Relaxed structures: R-3m GeSb2Te4(0001) on Fm-3m PbS(111)

2 cells of GeSb2Te4(0001) on 2 of PbS(111), with [1-210] along [10-1]; the film is strained by −1.3% and −1.3% in the plane and +1.5% along its normal. The learned potential PET-MAD placed the film on the substrate, for up to three pairs of terminations. DFT then relaxed up to 6 Å on each side of the interface, with the rest of the substrate held and the rest of the film rigid, and the same atoms of each slab alone.

The strained slab of R-3m GeSb2Te4(0001) alone (4 Ge, 8 Sb and 16 Te atoms), relaxed in r2SCAN+rVV10:
28
Lattice="4.2033 0 0 0 7.2804 0 0 0 38.4" pbc="T T F"
Te 4.198 2.389 6.779
Te 2.096 6.03 6.779
Sb 2.095 1.173 8.503
Sb 4.197 4.813 8.503
Te 2.096 3.61 10.525
Te 4.197 7.25 10.525
Ge 4.194 2.397 12.229
Ge 2.092 6.037 12.229
Te 2.095 1.183 13.938
Te 4.196 4.824 13.938
Sb 2.091 3.611 15.972
Sb 4.193 7.251 15.972
Te 4.197 2.397 17.695
Te 2.095 6.037 17.695
Te 2.094 1.181 20.704
Te 4.195 4.821 20.704
Sb 2.092 3.611 22.431
Sb 4.194 7.251 22.431
Te 4.196 2.396 24.467
Te 2.094 6.036 24.467
Ge 2.092 1.184 26.178
Ge 4.194 4.824 26.178
Te 2.094 3.612 27.855
Te 4.196 7.253 27.855
Sb 4.196 2.401 29.89
Sb 2.094 6.041 29.89
Te 2.096 1.183 31.612
Te 4.197 4.824 31.612
